Relaxed structures from a DFT study of these cases:
- the reaction pyrrole → NC4H4* + H* (by N-H scission) on amorphous HfO2 with 6.7 OH per nm²
- the reaction OH* + pyrrole → NC4H4* + H2O on amorphous HfO2 with 6.7 OH per nm²
- pyrrole adsorbed on amorphous HfO2 with 6.7 OH per nm²

They can include metastable forms and reference structures, such as a clean host or a free molecule. Learned potentials proposed many of the starting structures, and made any amorphous part.

A slab (C4H19Hf28NO63), relaxed in r2SCAN+rVV10 with the first 49 atoms held:
115
Lattice="11.0452 0 0 -0.3012 10.8186 0 0 0 32.5" pbc="T T F"
H 3.936 6.808 6
O 4.146 7.474 6.655
H 0.503 1.544 7.021
H 2.618 3.776 7.006
O 1.034 0.885 7.479
O 1.971 3.436 7.627
H 6.892 8.544 7.691
O 1.544 9.102 7.87
O 9.528 8.735 8.066
Hf 3.057 7.979 8.209
H 4.377 10.627 8.22
O 2.018 6.307 8.3
O 4.565 9.685 8.312
O 6.901 8.256 8.61
Hf -0.088 9.996 8.558
O 10.165 4.413 8.75
Hf 2.333 1.742 8.914
O 4.261 1.958 8.916
Hf 1.026 4.792 8.981
H 6.879 6.044 8.958
O 9.872 0.572 9.287
O 6.962 5.309 9.578
O 7.57 2.533 9.751
Hf 8.725 8.243 9.782
O 1.72 0.124 9.932
Hf 5.617 9.168 10.042
O 1.548 3.061 10.13
Hf 8.717 4.309 10.109
O 3.958 7.954 10.117
Hf 5.618 2.347 10.356
O 9.403 6.454 10.39
O 10.53 9.066 10.431
O 5.564 0.263 10.567
Hf 8.797 1.012 10.78
O 7.66 9.826 10.836
O 0.983 5.385 10.872
O 5.046 4.194 10.951
O 6.887 7.56 10.973
O 9.74 2.813 11.216
Hf 6.206 5.764 11.69
O 1.466 8.172 11.661
Hf 0.732 10.249 11.7
Hf -0.152 6.857 11.828
Hf 0.517 3.438 11.92
O 7.726 4.499 11.956
O 4.279 2.08 12.061
O 6.846 1.814 12.203
Hf 3.387 7.977 12.179
O 5.192 9.052 12.168
O 9.968 0.162 12.249
O 0.985 1.479 12.336
O 4.176 6.113 12.332
O 2.8 10.165 12.541
Hf 5.171 0.302 12.635
O 10.293 5.041 12.591
Hf 4.027 4.001 12.763
O 9.397 8.088 12.788
Hf 7.373 8.709 12.759
O 2.09 3.88 13.16
O 6.731 6.888 13.472
O 6.683 10.463 13.535
Hf 7.479 3.122 13.615
O 5.771 4.243 13.611
O 0.456 9.891 13.719
O 0.388 6.869 13.92
Hf 10.784 1.063 13.981
O 8.851 1.716 14.239
O -0.075 3.157 14.21
O 3.005 8.109 14.249
O 4.387 0.201 14.507
Hf 10.218 5.146 14.575
Hf 10.148 8.581 14.733
Hf 2.241 10.085 14.741
O 8.277 4.694 14.809
H 5.794 4.863 14.926
O 7.939 8.753 14.854
O 3.188 5.211 15.023
O 1.577 1.226 15.055
O 6.565 1.88 15.128
Hf 7.931 0.148 15.204
Hf 1.853 3.325 15.152
O 3.897 2.878 15.298
O 9.643 10.498 15.332
Hf 7.416 6.692 15.379
Hf 1.917 6.804 15.384
O 9.456 6.829 15.625
O 0.734 5.043 15.824
O 5.874 5.304 15.848
O 0.972 8.62 15.881
Hf 4.915 1.319 16.076
O 6.106 10.61 16.629
O 3.11 10.646 16.696
Hf 4.176 4.664 16.792
H 5.988 9.668 16.852
O 6.632 7.638 16.971
O 2.333 3.577 17.249
O 2.945 6.444 17.184
H 10.059 3.323 17.34
H 6.043 7.121 17.542
H 2.578 10.572 17.49
H 7.716 2.001 17.62
C 9.935 2.278 17.582
O 5.025 2.783 17.622
H 1.663 4.162 17.623
C 8.704 1.576 17.706
H 0.969 1.515 17.841
C 10.944 1.387 17.859
H 3.17 6.893 18.003
C 9.011 0.275 18.069
N 10.369 0.187 18.17
H 10.573 10.138 18.237
H 8.077 10.248 18.282
O 4.902 5.508 18.493
H 5.247 2.774 18.554
H 5.667 5.168 18.961

A slab (C4H19Hf28NO63), relaxed in r2SCAN+rVV10 with the first 49 atoms held:
115
Lattice="11.0452 0 0 -0.3012 10.8186 0 0 0 32.5" pbc="T T F"
H 3.936 6.808 6
O 4.146 7.474 6.655
H 0.503 1.544 7.021
H 2.618 3.776 7.006
O 1.034 0.885 7.479
O 1.971 3.436 7.627
H 6.892 8.544 7.691
O 1.544 9.102 7.87
O 9.528 8.735 8.066
Hf 3.057 7.979 8.209
H 4.377 10.627 8.22
O 2.018 6.307 8.3
O 4.565 9.685 8.312
O 6.901 8.256 8.61
Hf -0.088 9.996 8.558
O 10.165 4.413 8.75
Hf 2.333 1.742 8.914
O 4.261 1.958 8.916
Hf 1.026 4.792 8.981
H 6.879 6.044 8.958
O 9.872 0.572 9.287
O 6.962 5.309 9.578
O 7.57 2.533 9.751
Hf 8.725 8.243 9.782
O 1.72 0.124 9.932
Hf 5.617 9.168 10.042
O 1.548 3.061 10.13
Hf 8.717 4.309 10.109
O 3.958 7.954 10.117
Hf 5.618 2.347 10.356
O 9.403 6.454 10.39
O 10.53 9.066 10.431
O 5.564 0.263 10.567
Hf 8.797 1.012 10.78
O 7.66 9.826 10.836
O 0.983 5.385 10.872
O 5.046 4.194 10.951
O 6.887 7.56 10.973
O 9.74 2.813 11.216
Hf 6.206 5.764 11.69
O 1.466 8.172 11.661
Hf 0.732 10.249 11.7
Hf -0.152 6.857 11.828
Hf 0.517 3.438 11.92
O 7.726 4.499 11.956
O 4.279 2.08 12.061
O 6.846 1.814 12.203
Hf 3.387 7.977 12.179
O 5.192 9.052 12.168
O 9.949 0.167 12.265
O 0.976 1.477 12.337
O 4.176 6.112 12.331
O 2.794 10.176 12.541
Hf 5.149 0.298 12.639
O 10.293 5.038 12.592
Hf 7.383 8.701 12.749
Hf 4.028 4.004 12.78
O 9.406 8.093 12.795
O 2.087 3.873 13.157
O 6.741 6.883 13.471
O 6.691 10.462 13.499
Hf 7.477 3.116 13.594
O 5.783 4.248 13.613
O 0.446 9.904 13.725
O 0.397 6.87 13.914
Hf 10.782 1.063 13.986
O -0.074 3.156 14.226
O 3.022 8.113 14.239
O 8.858 1.734 14.283
O 4.417 0.154 14.524
Hf 10.245 5.161 14.575
O 8.301 4.667 14.838
Hf 10.162 8.595 14.754
O 7.936 8.761 14.846
Hf 2.244 10.087 14.76
H 5.812 4.867 14.931
O 3.216 5.196 15.004
O 1.557 1.222 15.07
O 6.553 1.863 15.084
Hf 7.903 0.133 15.164
Hf 1.863 3.32 15.159
O 3.89 2.847 15.272
Hf 7.422 6.707 15.384
Hf 1.947 6.798 15.372
O 9.628 10.515 15.389
O 9.461 6.832 15.614
O 0.76 5.048 15.812
O 5.898 5.307 15.852
O 0.992 8.615 15.854
Hf 4.923 1.326 16.093
H 8.512 3.646 16.408
O 3.099 10.687 16.704
O 6.187 10.664 16.674
Hf 4.199 4.66 16.802
O 6.662 7.626 16.986
H 6.094 9.741 16.976
H 9.588 1.418 17.056
O 2.992 6.474 17.144
O 2.377 3.56 17.236
N 8.547 3.269 17.355
H 2.504 10.735 17.457
O 5.103 2.816 17.585
H 6.087 7.123 17.582
C 8.989 2.026 17.72
H 1.706 4.083 17.689
H 3.163 6.897 17.989
H 5.875 2.897 18.167
H 7.505 4.853 18.318
C 7.919 3.861 18.41
O 4.867 5.503 18.515
C 8.641 1.822 19.039
H 5.367 5.015 19.171
C 7.961 2.985 19.479
H 8.867 0.943 19.621
H 7.579 3.175 20.47

A slab (C4H19Hf28NO63), relaxed in r2SCAN+rVV10 with the first 49 atoms held:
115
Lattice="11.0452 0 0 -0.3012 10.8186 0 0 0 32.5" pbc="T T F"
H 3.936 6.808 6
O 4.146 7.474 6.655
H 0.503 1.544 7.021
H 2.618 3.776 7.006
O 1.034 0.885 7.479
O 1.971 3.436 7.627
H 6.892 8.544 7.691
O 1.544 9.102 7.87
O 9.528 8.735 8.066
Hf 3.057 7.979 8.209
H 4.377 10.627 8.22
O 2.018 6.307 8.3
O 4.565 9.685 8.312
O 6.901 8.256 8.61
Hf -0.088 9.996 8.558
O 10.165 4.413 8.75
Hf 2.333 1.742 8.914
O 4.261 1.958 8.916
Hf 1.026 4.792 8.981
H 6.879 6.044 8.958
O 9.872 0.572 9.287
O 6.962 5.309 9.578
O 7.57 2.533 9.751
Hf 8.725 8.243 9.782
O 1.72 0.124 9.932
Hf 5.617 9.168 10.042
O 1.548 3.061 10.13
Hf 8.717 4.309 10.109
O 3.958 7.954 10.117
Hf 5.618 2.347 10.356
O 9.403 6.454 10.39
O 10.53 9.066 10.431
O 5.564 0.263 10.567
Hf 8.797 1.012 10.78
O 7.66 9.826 10.836
O 0.983 5.385 10.872
O 5.046 4.194 10.951
O 6.887 7.56 10.973
O 9.74 2.813 11.216
Hf 6.206 5.764 11.69
O 1.466 8.172 11.661
Hf 0.732 10.249 11.7
Hf -0.152 6.857 11.828
Hf 0.517 3.438 11.92
O 7.726 4.499 11.956
O 4.279 2.08 12.061
O 6.846 1.814 12.203
Hf 3.387 7.977 12.179
O 5.192 9.052 12.168
O 9.95 0.166 12.264
O 0.976 1.477 12.337
O 4.176 6.112 12.332
O 2.795 10.176 12.541
Hf 5.148 0.298 12.639
O 10.293 5.038 12.592
Hf 7.383 8.701 12.749
Hf 4.028 4.005 12.779
O 9.405 8.092 12.795
O 2.087 3.869 13.158
O 6.74 6.882 13.471
O 6.69 10.462 13.5
Hf 7.476 3.116 13.594
O 5.781 4.246 13.615
O 0.447 9.903 13.725
O 0.396 6.87 13.914
Hf 10.782 1.063 13.985
O -0.075 3.155 14.227
O 3.022 8.113 14.238
O 8.858 1.733 14.28
O 4.416 0.157 14.525
Hf 10.244 5.16 14.575
O 8.3 4.667 14.84
Hf 10.162 8.594 14.754
O 7.936 8.761 14.845
Hf 2.244 10.086 14.761
H 5.813 4.866 14.935
O 3.216 5.193 15.003
O 1.557 1.221 15.071
O 6.554 1.862 15.086
Hf 7.904 0.133 15.165
Hf 1.862 3.319 15.161
O 3.889 2.846 15.283
Hf 7.421 6.708 15.384
Hf 1.948 6.797 15.371
O 9.629 10.515 15.389
O 9.46 6.832 15.613
O 0.76 5.049 15.812
O 5.899 5.306 15.856
O 0.992 8.614 15.854
Hf 4.926 1.323 16.096
H 8.503 3.652 16.414
O 3.1 10.683 16.704
O 6.191 10.661 16.676
Hf 4.198 4.654 16.802
H 9.608 1.431 17.027
O 6.658 7.632 16.982
H 6.099 9.737 16.973
O 2.995 6.473 17.141
O 2.372 3.563 17.239
N 8.542 3.262 17.356
H 2.508 10.728 17.46
O 5.1 2.811 17.59
H 6.085 7.13 17.581
C 9.005 2.021 17.703
H 1.701 4.089 17.688
H 3.164 6.893 17.988
H 5.868 2.89 18.177
H 7.483 4.818 18.345
C 7.913 3.831 18.422
O 4.861 5.493 18.52
C 8.667 1.795 19.02
H 5.343 5.002 19.188
C 7.972 2.941 19.479
H 8.907 0.911 19.589
H 7.591 3.111 20.474

A slab (C4H19Hf28NO63), relaxed in r2SCAN+rVV10 with the first 49 atoms held:
115
Lattice="11.0452 0 0 -0.3012 10.8186 0 0 0 32.5" pbc="T T F"
H 3.936 6.808 6
O 4.146 7.474 6.655
H 0.503 1.544 7.021
H 2.618 3.776 7.006
O 1.034 0.885 7.479
O 1.971 3.436 7.627
H 6.892 8.544 7.691
O 1.544 9.102 7.87
O 9.528 8.735 8.066
Hf 3.057 7.979 8.209
H 4.377 10.627 8.22
O 2.018 6.307 8.3
O 4.565 9.685 8.312
O 6.901 8.256 8.61
Hf -0.088 9.996 8.558
O 10.165 4.413 8.75
Hf 2.333 1.742 8.914
O 4.261 1.958 8.916
Hf 1.026 4.792 8.981
H 6.879 6.044 8.958
O 9.872 0.572 9.287
O 6.962 5.309 9.578
O 7.57 2.533 9.751
Hf 8.725 8.243 9.782
O 1.72 0.124 9.932
Hf 5.617 9.168 10.042
O 1.548 3.061 10.13
Hf 8.717 4.309 10.109
O 3.958 7.954 10.117
Hf 5.618 2.347 10.356
O 9.403 6.454 10.39
O 10.53 9.066 10.431
O 5.564 0.263 10.567
Hf 8.797 1.012 10.78
O 7.66 9.826 10.836
O 0.983 5.385 10.872
O 5.046 4.194 10.951
O 6.887 7.56 10.973
O 9.74 2.813 11.216
Hf 6.206 5.764 11.69
O 1.466 8.172 11.661
Hf 0.732 10.249 11.7
Hf -0.152 6.857 11.828
Hf 0.517 3.438 11.92
O 7.726 4.499 11.956
O 4.279 2.08 12.061
O 6.846 1.814 12.203
Hf 3.387 7.977 12.179
O 5.192 9.052 12.168
O 9.963 0.163 12.256
O 0.981 1.48 12.34
O 4.174 6.112 12.329
O 2.798 10.178 12.545
Hf 5.15 0.297 12.631
O 10.3 5.037 12.601
Hf 7.38 8.703 12.748
Hf 4.028 4.005 12.776
O 9.403 8.09 12.791
O 2.089 3.877 13.165
O 6.724 6.889 13.466
O 6.689 10.465 13.5
Hf 7.49 3.125 13.594
O 5.78 4.238 13.611
O 0.452 9.901 13.727
O 0.388 6.873 13.919
Hf 10.789 1.061 13.991
O 8.859 1.721 14.241
O -0.071 3.152 14.234
O 3.023 8.114 14.237
O 4.429 0.159 14.526
Hf 10.234 5.145 14.588
O 8.279 4.705 14.788
Hf 10.16 8.589 14.75
O 7.941 8.759 14.836
Hf 2.246 10.084 14.759
H 5.829 4.824 14.944
O 3.234 5.21 15.015
O 1.574 1.222 15.065
O 6.585 1.885 15.134
Hf 7.92 0.137 15.154
Hf 1.864 3.319 15.164
O 3.905 2.856 15.283
Hf 7.418 6.695 15.367
Hf 1.941 6.8 15.371
O 9.631 10.513 15.382
O 9.458 6.833 15.627
O 0.777 5.057 15.801
O 5.926 5.252 15.87
O 0.999 8.617 15.856
Hf 4.921 1.325 16.082
O 3.105 10.684 16.706
O 6.199 10.651 16.674
H 7.602 3.617 16.83
Hf 4.189 4.678 16.808
O 6.619 7.63 16.943
H 6.098 9.715 16.937
O 2.374 3.567 17.239
O 2.966 6.462 17.168
H 2.496 10.745 17.448
N 8.312 3.363 17.505
H 6.048 7.121 17.54
O 5.074 2.809 17.602
H 9.377 5.216 17.605
H 1.666 4.073 17.655
H 7.774 1.323 17.866
C 9.337 4.177 17.895
C 8.499 2.107 18.017
H 3.163 6.924 17.987
H 5.545 2.826 18.437
O 4.927 5.545 18.482
C 10.187 3.434 18.689
C 9.659 2.123 18.763
H 5.656 5.207 19.005
H 0.019 3.804 19.196
H 10.068 1.287 19.307

A slab (C4H19Hf28NO63), relaxed in r2SCAN+rVV10 with the first 49 atoms held:
115
Lattice="11.0452 0 0 -0.3012 10.8186 0 0 0 32.5" pbc="T T F"
H 3.936 6.808 6
O 4.146 7.474 6.655
H 0.503 1.544 7.021
H 2.618 3.776 7.006
O 1.034 0.885 7.479
O 1.971 3.436 7.627
H 6.892 8.544 7.691
O 1.544 9.102 7.87
O 9.528 8.735 8.066
Hf 3.057 7.979 8.209
H 4.377 10.627 8.22
O 2.018 6.307 8.3
O 4.565 9.685 8.312
O 6.901 8.256 8.61
Hf -0.088 9.996 8.558
O 10.165 4.413 8.75
Hf 2.333 1.742 8.914
O 4.261 1.958 8.916
Hf 1.026 4.792 8.981
H 6.879 6.044 8.958
O 9.872 0.572 9.287
O 6.962 5.309 9.578
O 7.57 2.533 9.751
Hf 8.725 8.243 9.782
O 1.72 0.124 9.932
Hf 5.617 9.168 10.042
O 1.548 3.061 10.13
Hf 8.717 4.309 10.109
O 3.958 7.954 10.117
Hf 5.618 2.347 10.356
O 9.403 6.454 10.39
O 10.53 9.066 10.431
O 5.564 0.263 10.567
Hf 8.797 1.012 10.78
O 7.66 9.826 10.836
O 0.983 5.385 10.872
O 5.046 4.194 10.951
O 6.887 7.56 10.973
O 9.74 2.813 11.216
Hf 6.206 5.764 11.69
O 1.466 8.172 11.661
Hf 0.732 10.249 11.7
Hf -0.152 6.857 11.828
Hf 0.517 3.438 11.92
O 7.726 4.499 11.956
O 4.279 2.08 12.061
O 6.846 1.814 12.203
Hf 3.387 7.977 12.179
O 5.192 9.052 12.168
O 9.961 0.161 12.262
O 0.982 1.478 12.34
O 4.171 6.114 12.33
Hf 5.163 0.305 12.632
O 10.298 5.037 12.595
O 2.798 10.179 12.55
Hf 7.378 8.697 12.744
Hf 4.026 4.002 12.766
O 9.402 8.091 12.781
O 2.088 3.875 13.161
O 6.73 6.886 13.468
O 6.691 10.46 13.49
Hf 7.478 3.123 13.616
O 5.772 4.244 13.607
O 0.456 9.902 13.733
O 0.387 6.874 13.916
Hf 10.791 1.061 13.99
O -0.07 3.153 14.231
O 3.004 8.118 14.246
O 8.862 1.722 14.258
O 4.43 0.176 14.518
Hf 10.221 5.151 14.579
Hf 10.144 8.591 14.736
O 8.279 4.695 14.805
O 7.943 8.764 14.829
Hf 2.265 10.102 14.755
H 5.789 4.863 14.928
O 3.199 5.204 15.018
Hf 7.914 0.13 15.145
O 1.571 1.225 15.075
O 6.566 1.866 15.093
Hf 1.865 3.331 15.165
O 3.903 2.864 15.303
Hf 7.413 6.69 15.378
Hf 1.93 6.793 15.371
O 9.633 10.518 15.399
O 9.454 6.838 15.614
O 0.743 5.051 15.817
O 5.874 5.307 15.845
O 0.961 8.607 15.881
Hf 4.929 1.328 16.099
O 3.145 10.676 16.692
O 6.245 10.706 16.707
Hf 4.184 4.677 16.815
O 6.634 7.649 16.947
H 6.147 9.784 17.012
O 2.344 3.595 17.247
O 2.948 6.472 17.172
H 6.052 7.156 17.545
H 2.564 10.77 17.464
O 5.039 2.812 17.615
H 1.671 4.161 17.643
H 0.638 9.14 17.63
H 0.66 0.788 17.67
H 3.174 6.957 17.97
C 1.027 0.232 18.518
H 5.327 2.78 18.529
O 4.901 5.54 18.494
N 0.758 9.681 18.488
H 5.635 5.211 19.016
C 1.517 0.641 19.741
C 1.276 9.211 19.661
H 1.391 8.153 19.833
H 1.604 1.663 20.074
C 1.561 10.292 20.468
H 1.96 10.246 21.468

A slab (C4H19Hf28NO63), relaxed in r2SCAN+rVV10 with the first 49 atoms held:
115
Lattice="11.0452 0 0 -0.3012 10.8186 0 0 0 32.5" pbc="T T F"
H 3.936 6.808 6
O 4.146 7.474 6.655
H 0.503 1.544 7.021
H 2.618 3.776 7.006
O 1.034 0.885 7.479
O 1.971 3.436 7.627
H 6.892 8.544 7.691
O 1.544 9.102 7.87
O 9.528 8.735 8.066
Hf 3.057 7.979 8.209
H 4.377 10.627 8.22
O 2.018 6.307 8.3
O 4.565 9.685 8.312
O 6.901 8.256 8.61
Hf -0.088 9.996 8.558
O 10.165 4.413 8.75
Hf 2.333 1.742 8.914
O 4.261 1.958 8.916
Hf 1.026 4.792 8.981
H 6.879 6.044 8.958
O 9.872 0.572 9.287
O 6.962 5.309 9.578
O 7.57 2.533 9.751
Hf 8.725 8.243 9.782
O 1.72 0.124 9.932
Hf 5.617 9.168 10.042
O 1.548 3.061 10.13
Hf 8.717 4.309 10.109
O 3.958 7.954 10.117
Hf 5.618 2.347 10.356
O 9.403 6.454 10.39
O 10.53 9.066 10.431
O 5.564 0.263 10.567
Hf 8.797 1.012 10.78
O 7.66 9.826 10.836
O 0.983 5.385 10.872
O 5.046 4.194 10.951
O 6.887 7.56 10.973
O 9.74 2.813 11.216
Hf 6.206 5.764 11.69
O 1.466 8.172 11.661
Hf 0.732 10.249 11.7
Hf -0.152 6.857 11.828
Hf 0.517 3.438 11.92
O 7.726 4.499 11.956
O 4.279 2.08 12.061
O 6.846 1.814 12.203
Hf 3.387 7.977 12.179
O 5.192 9.052 12.168
O 9.98 0.163 12.236
O 0.998 1.481 12.347
O 4.176 6.113 12.332
O 2.802 10.158 12.541
Hf 5.173 0.303 12.638
O 10.291 5.041 12.587
Hf 4.028 4 12.76
O 9.397 8.091 12.793
Hf 7.371 8.709 12.764
O 2.09 3.886 13.155
O 6.73 6.886 13.474
O 6.68 10.462 13.546
Hf 7.476 3.12 13.618
O 5.768 4.239 13.614
O 0.459 9.894 13.721
O 0.388 6.867 13.92
Hf 10.778 1.064 13.972
O 8.846 1.711 14.226
O -0.079 3.159 14.208
O 3.01 8.107 14.252
O 4.368 0.225 14.501
Hf 10.214 5.151 14.57
Hf 10.145 8.579 14.74
Hf 2.242 10.068 14.739
O 8.277 4.688 14.81
H 5.79 4.853 14.936
O 7.933 8.748 14.859
O 3.188 5.206 15.025
O 1.544 1.233 15.104
O 6.568 1.879 15.142
Hf 1.856 3.331 15.145
Hf 7.931 0.145 15.22
O 3.894 2.873 15.308
O 9.637 10.495 15.307
Hf 7.408 6.691 15.383
Hf 1.915 6.798 15.386
O 9.451 6.826 15.623
O 0.729 5.038 15.82
O 5.87 5.293 15.857
O 0.982 8.616 15.873
Hf 4.918 1.309 16.085
O 6.095 10.595 16.622
O 3.108 10.63 16.693
Hf 4.17 4.65 16.798
H 6.002 9.651 16.859
H 10.19 2.91 16.974
O 6.598 7.64 16.957
O 2.314 3.562 17.247
O 2.935 6.431 17.187
H 0.816 1.099 17.327
C 9.949 1.945 17.39
H 6.015 7.122 17.532
H 2.68 10.407 17.522
O 5.012 2.772 17.632
H 1.651 4.15 17.627
N 10.917 1.036 17.686
C 8.729 1.401 17.748
H 7.785 1.923 17.722
H 3.146 6.867 18.017
C 10.052 10.726 18.208
C 8.994 0.104 18.282
H 10.652 9.86 18.432
O 4.886 5.493 18.501
H 5.218 2.761 18.567
H 7.97 10.217 18.658
H 5.647 5.16 18.978

A slab (C4H19Hf28NO63), relaxed in r2SCAN+rVV10 with the first 49 atoms held:
115
Lattice="11.0452 0 0 -0.3012 10.8186 0 0 0 32.5" pbc="T T F"
H 3.936 6.808 6
O 4.146 7.474 6.655
H 0.503 1.544 7.021
H 2.618 3.776 7.005
O 1.034 0.885 7.479
O 1.971 3.436 7.627
H 6.892 8.544 7.691
O 1.544 9.102 7.87
O 9.528 8.735 8.066
Hf 3.057 7.979 8.209
H 4.377 10.627 8.22
O 2.018 6.307 8.3
O 4.565 9.685 8.312
O 6.901 8.256 8.61
Hf -0.088 9.996 8.558
O 10.165 4.413 8.75
Hf 2.333 1.742 8.914
O 4.261 1.958 8.916
Hf 1.026 4.792 8.981
H 6.879 6.044 8.958
O 9.872 0.572 9.287
O 6.962 5.309 9.578
O 7.57 2.533 9.751
Hf 8.725 8.243 9.782
O 1.72 0.124 9.932
Hf 5.617 9.168 10.042
O 1.548 3.061 10.13
Hf 8.717 4.309 10.109
O 3.958 7.954 10.117
Hf 5.618 2.347 10.356
O 9.403 6.454 10.39
O 10.53 9.066 10.431
O 5.564 0.263 10.567
Hf 8.797 1.012 10.78
O 7.66 9.826 10.836
O 0.983 5.385 10.872
O 5.046 4.194 10.951
O 6.887 7.56 10.973
O 9.74 2.813 11.216
Hf 6.206 5.764 11.69
O 1.466 8.172 11.661
Hf 0.732 10.249 11.7
Hf -0.152 6.857 11.828
Hf 0.517 3.438 11.92
O 7.726 4.499 11.956
O 4.279 2.08 12.061
O 6.846 1.814 12.203
Hf 3.387 7.977 12.179
O 5.192 9.052 12.168
O 9.955 0.174 12.263
O 0.988 1.483 12.337
O 4.184 6.123 12.352
Hf 5.178 0.304 12.646
O 10.286 5.041 12.59
O 2.787 10.171 12.567
Hf 7.396 8.688 12.746
Hf 4.037 3.987 12.786
O 9.42 8.115 12.777
O 2.088 3.925 13.157
O 6.829 6.843 13.429
O 6.705 10.455 13.494
Hf 7.466 3.141 13.608
O 5.772 4.274 13.639
O 0.44 9.907 13.724
O 0.389 6.87 13.917
Hf 10.779 1.07 13.982
O -0.07 3.156 14.208
O 8.854 1.744 14.278
O 3.051 8.083 14.268
O 4.459 0.06 14.548
Hf 10.192 5.153 14.572
Hf 10.141 8.605 14.741
O 8.251 4.708 14.819
O 7.967 8.781 14.837
Hf 2.224 10.104 14.768
H 4.613 7.921 14.922
O 6.52 1.851 15.021
H 5.773 4.888 15.014
O 1.568 1.222 15.059
Hf 1.852 3.336 15.141
O 3.197 5.226 15.078
Hf 7.923 0.141 15.152
O 3.875 2.842 15.182
Hf 7.374 6.704 15.401
Hf 1.889 6.78 15.394
O 9.635 10.54 15.388
O 5.444 7.998 15.454
O 9.43 6.836 15.564
O 0.716 5.044 15.82
H 5.46 8.894 15.817
O 5.866 5.319 15.936
O 0.992 8.626 15.854
Hf 4.899 1.358 16.046
O 3.096 10.71 16.706
O 6.251 10.783 16.726
Hf 4.154 4.679 16.889
O 2.338 3.536 17.224
O 2.914 6.478 17.217
H 2.494 10.814 17.448
N 7.33 7.558 17.461
H 6.298 10.149 17.472
O 5.001 2.774 17.57
H 1.648 4.058 17.651
H 9.43 7.837 17.753
H 5.239 7.772 17.851
H 2.875 6.886 18.084
C 8.437 8.075 18.1
C 6.241 8.013 18.17
H 5.429 2.937 18.415
O 4.825 5.178 18.67
H 5.232 5.971 19.028
C 6.648 8.808 19.23
C 8.064 8.846 19.181
H 8.728 9.358 19.86
H 6.005 9.275 19.962

A slab (C4H17Hf28NO62), relaxed in r2SCAN+rVV10 with the first 49 atoms held:
112
Lattice="11.0452 0 0 -0.3012 10.8186 0 0 0 32.5" pbc="T T F"
H 3.936 6.808 6
O 4.146 7.474 6.655
H 0.503 1.544 7.021
H 2.618 3.776 7.005
O 1.034 0.885 7.479
O 1.971 3.436 7.627
H 6.892 8.544 7.691
O 1.544 9.102 7.87
O 9.528 8.735 8.066
Hf 3.057 7.979 8.209
H 4.377 10.627 8.22
O 2.018 6.307 8.3
O 4.565 9.685 8.312
O 6.901 8.256 8.61
Hf -0.088 9.996 8.558
O 10.165 4.413 8.75
Hf 2.333 1.742 8.914
O 4.261 1.958 8.916
Hf 1.026 4.792 8.981
H 6.879 6.044 8.958
O 9.872 0.572 9.287
O 6.962 5.309 9.578
O 7.57 2.533 9.751
Hf 8.725 8.243 9.782
O 1.72 0.124 9.932
Hf 5.617 9.168 10.042
O 1.548 3.061 10.13
Hf 8.717 4.309 10.109
O 3.958 7.954 10.117
Hf 5.618 2.347 10.356
O 9.403 6.454 10.39
O 10.53 9.066 10.431
O 5.564 0.263 10.567
Hf 8.797 1.012 10.78
O 7.66 9.826 10.836
O 0.983 5.385 10.872
O 5.046 4.194 10.951
O 6.887 7.56 10.973
O 9.74 2.813 11.216
Hf 6.206 5.764 11.69
O 1.466 8.172 11.661
Hf 0.732 10.249 11.7
Hf -0.152 6.857 11.828
Hf 0.517 3.438 11.92
O 7.726 4.499 11.956
O 4.279 2.08 12.061
O 6.846 1.814 12.203
Hf 3.387 7.977 12.179
O 5.192 9.052 12.168
O 9.949 0.171 12.268
O 0.982 1.48 12.341
O 4.176 6.118 12.337
Hf 5.163 0.302 12.642
O 10.288 5.039 12.588
O 2.787 10.184 12.553
Hf 7.388 8.699 12.745
Hf 4.038 3.986 12.799
O 9.41 8.096 12.802
O 2.083 3.929 13.151
O 6.757 6.882 13.46
O 6.704 10.459 13.49
Hf 7.468 3.133 13.596
O 5.793 4.305 13.613
O 0.442 9.905 13.728
O 0.397 6.859 13.913
Hf 10.779 1.064 13.989
O -0.07 3.154 14.201
O 3.013 8.11 14.248
O 8.855 1.744 14.299
O 4.457 0.073 14.539
Hf 10.245 5.144 14.571
O 8.285 4.717 14.816
Hf 10.158 8.608 14.759
Hf 2.246 10.081 14.761
H 5.712 5.02 14.921
O 7.921 8.744 14.853
O 6.509 1.872 14.98
O 1.556 1.225 15.068
O 3.887 2.851 15.108
Hf 1.867 3.322 15.132
O 3.206 5.234 15.051
Hf 7.898 0.147 15.155
Hf 7.481 6.645 15.339
Hf 1.917 6.796 15.368
O 9.611 10.519 15.388
O 9.496 6.832 15.618
O 0.748 5.026 15.818
O 5.82 5.463 15.837
O 0.983 8.627 15.86
Hf 4.898 1.375 16.025
O 3.097 10.737 16.703
O 6.574 0.108 16.759
Hf 4.175 4.725 16.857
H 4.932 7.935 16.958
O 2.392 3.536 17.206
O 2.898 6.482 17.205
N 7.007 7.532 17.274
H 6.146 10.145 17.339
H 2.777 0.046 17.426
O 5.054 2.848 17.505
H 1.699 4.052 17.634
C 5.783 8.046 17.614
H 2.915 6.933 18.052
H 8.912 7.572 18.233
H 5.52 2.988 18.334
C 7.875 7.869 18.284
O 4.879 5.258 18.614
C 5.864 8.693 18.84
H 5.16 6.123 18.927
C 7.212 8.573 19.268
H 5.054 9.185 19.359
H 7.639 8.949 20.184
